Relaxed structures: SiBiTe3

In a sheet of SiBiTe3, one Bi atom in 6 was replaced by Ge, Sn or Pb. All runs used one cell of 30 atoms, in which the atoms and the in-plane lattice relaxed.

Ge substituting for Bi in a sheet of SiBiTe3, 1 in 6, spin-polarized, relaxed in r2SCAN:
30
Lattice="0 12.591 0 -10.9042 -6.2955 0 0 0 17.0465" pbc="T T F"
Te -6.095 -2.053 6.509
Te -2.366 0.009 6.509
Te -6.133 2.049 6.518
Te -9.698 4.287 6.518
Te -5.977 6.255 6.518
Te -2.444 8.339 6.509
Te -9.788 -4.124 6.634
Te -9.709 -0.119 6.634
Te -2.312 4.243 6.634
Si -7.298 -0.018 7.368
Si -0.001 0.033 7.368
Si -3.605 6.28 7.368
Bi -7.294 -4.183 8.523
Bi -3.635 -2.099 8.51
Bi -3.61 2.113 8.523
Bi -7.269 4.197 8.537
Ge 0 4.197 8.523
Bi 0 8.366 8.523
Si -10.903 -6.262 9.679
Si -7.299 -0.015 9.679
Si -3.607 6.278 9.679
Te -8.592 -2.053 10.413
Te -1.117 2.172 10.413
Te -1.196 6.177 10.413
Te -4.927 -0.04 10.529
Te -8.46 2.044 10.537
Te -4.809 4.242 10.537
Te -8.539 6.305 10.537
Te -4.771 8.344 10.529
Te -1.206 10.583 10.529

Ge substituting for Bi in a sheet of SiBiTe3, 1 in 6, spin-polarized, relaxed in PBEsol:
30
Lattice="0 12.4212 0 -10.7571 -6.2106 0 0 0 17.0465" pbc="T T F"
Te -6 -2.049 6.501
Te -2.36 0.01 6.501
Te -6.037 2.047 6.52
Te -9.552 4.204 6.52
Te -5.926 6.17 6.52
Te -2.397 8.249 6.501
Te -9.655 -4.036 6.636
Te -9.605 -0.133 6.636
Te -2.253 4.169 6.636
Si -7.2 -0.018 7.369
Si -0.002 0.034 7.369
Si -3.556 6.195 7.369
Bi -7.191 -4.129 8.523
Bi -3.586 -2.07 8.493
Bi -3.566 2.082 8.523
Ge 0 4.14 8.523
Bi 0 8.258 8.523
Bi -7.171 4.14 8.553
Si -10.755 -6.177 9.677
Si -7.201 -0.015 9.677
Si -3.558 6.192 9.677
Te -8.504 -2.041 10.411
Te -1.102 2.174 10.411
Te -1.152 6.077 10.411
Te -4.831 -0.041 10.526
Te -8.36 2.039 10.545
Te -4.757 4.162 10.545
Te -8.397 6.22 10.545
Te -4.72 8.258 10.526
Te -1.206 10.415 10.526

Sn substituting for Bi in a sheet of SiBiTe3, 1 in 6, spin-polarized, relaxed in r2SCAN:
30
Lattice="0 12.6607 0 -10.9645 -6.3304 0 0 0 17.0465" pbc="T T F"
Te -6.126 -2.058 6.524
Te -2.374 0.004 6.524
Te -6.134 2.061 6.532
Te -9.768 4.281 6.532
Te -6.028 6.319 6.532
Te -2.465 8.384 6.524
Te -9.801 -4.239 6.568
Te -9.703 -0.038 6.568
Te -2.425 4.277 6.568
Si -7.316 -0.004 7.367
Si 0 0.008 7.367
Si -3.648 6.327 7.367
Bi -7.322 -4.213 8.523
Bi -3.655 -2.11 8.511
Bi -3.642 2.117 8.523
Bi -7.31 4.22 8.535
Sn 0 4.22 8.523
Bi 0 8.426 8.523
Si -7.316 -0.004 9.68
Si 0 0.008 9.68
Si -3.648 6.326 9.68
Te -8.539 -2.054 10.479
Te -4.937 -0.012 10.514
Te -8.5 2.054 10.522
Te -1.164 2.091 10.479
Te -4.838 4.273 10.522
Te -8.591 6.334 10.522
Te -1.262 6.292 10.479
Te -4.831 8.391 10.514
Te -1.197 10.612 10.514

Sn substituting for Bi in a sheet of SiBiTe3, 1 in 6, spin-polarized, relaxed in PBEsol:
30
Lattice="0 12.496 0 -10.8218 -6.248 0 0 0 17.0465" pbc="T T F"
Te -6.034 -2.054 6.519
Te -2.369 0.005 6.519
Te -6.039 2.059 6.531
Te -9.626 4.2 6.531
Te -5.979 6.236 6.531
Te -2.419 8.297 6.519
Te -9.664 -4.161 6.566
Te -9.601 -0.041 6.566
Te -2.379 4.202 6.566
Si -7.219 -0.003 7.368
Si 0 0.006 7.368
Si -3.602 6.245 7.368
Bi -7.227 -4.158 8.523
Bi -3.607 -2.083 8.505
Bi -3.595 2.09 8.523
Bi -7.215 4.165 8.541
Sn 0 4.165 8.523
Bi 0 8.317 8.523
Si -7.22 -0.003 9.679
Si 0 0.006 9.679
Si -3.602 6.245 9.679
Te -8.443 -2.046 10.48
Te -4.843 -0.012 10.516
Te -8.403 2.049 10.528
Te -1.158 2.087 10.48
Te -4.788 4.194 10.528
Te -1.221 6.207 10.48
Te -8.453 6.253 10.528
Te -4.783 8.307 10.516
Te -1.196 10.448 10.516

Pb substituting for Bi in a sheet of SiBiTe3, 1 in 6, spin-polarized, relaxed in r2SCAN:
30
Lattice="0 12.6922 0 -10.9918 -6.3461 0 0 0 17.0465" pbc="T T F"
Te -9.792 -4.315 6.515
Te -6.143 -2.06 6.529
Te -9.686 0.024 6.515
Te -2.376 0.004 6.529
Te -6.124 2.07 6.546
Te -9.801 4.269 6.546
Te -2.505 4.292 6.515
Te -6.058 6.354 6.546
Te -2.472 8.402 6.529
Si -7.326 0.005 7.364
Si -10.988 6.342 7.364
Si -3.669 6.345 7.364
Bi -7.346 -4.22 8.523
Bi -3.664 -2.115 8.5
Bi -3.646 2.126 8.523
Bi -7.328 4.231 8.547
Pb 0 4.231 8.523
Bi 0 8.441 8.523
Si -7.322 -0.001 9.682
Si -3.666 6.352 9.682
Si -0.004 12.688 9.682
Te -8.487 -2.054 10.532
Te -4.933 0.008 10.5
Te -1.2 2.031 10.532
Te -8.519 2.056 10.518
Te -4.848 4.286 10.518
Te -8.616 6.35 10.518
Te -1.305 6.37 10.532
Te -4.868 8.416 10.5
Te -1.19 10.615 10.5

Pb substituting for Bi in a sheet of SiBiTe3, 1 in 6, spin-polarized, relaxed in PBEsol:
30
Lattice="0 12.5197 0 -10.8423 -6.2598 0 0 0 17.0465" pbc="T T F"
Te -9.647 -4.233 6.516
Te -6.049 -2.054 6.525
Te -9.582 0.022 6.516
Te -2.369 0.006 6.525
Te -6.027 2.067 6.543
Te -9.653 4.186 6.543
Te -2.456 4.211 6.516
Te -6.005 6.266 6.543
Te -2.425 8.308 6.525
Si -7.225 0.007 7.366
Si -10.838 6.254 7.366
Si -3.622 6.259 7.366
Bi -7.247 -4.162 8.523
Bi -3.614 -2.087 8.499
Bi -3.595 2.098 8.523
Bi -7.228 4.173 8.547
Pb 0 4.173 8.523
Bi 0 8.324 8.523
Si -7.221 -0.001 9.68
Si -3.617 6.267 9.68
Si -0.005 12.514 9.68
Te -8.386 -2.049 10.53
Te -4.837 0.006 10.504
Te -8.418 2.048 10.522
Te -1.196 2.027 10.53
Te -4.793 4.206 10.522
Te -8.474 6.266 10.522
Te -1.261 6.282 10.53
Te -4.815 8.327 10.504
Te -1.19 10.446 10.504
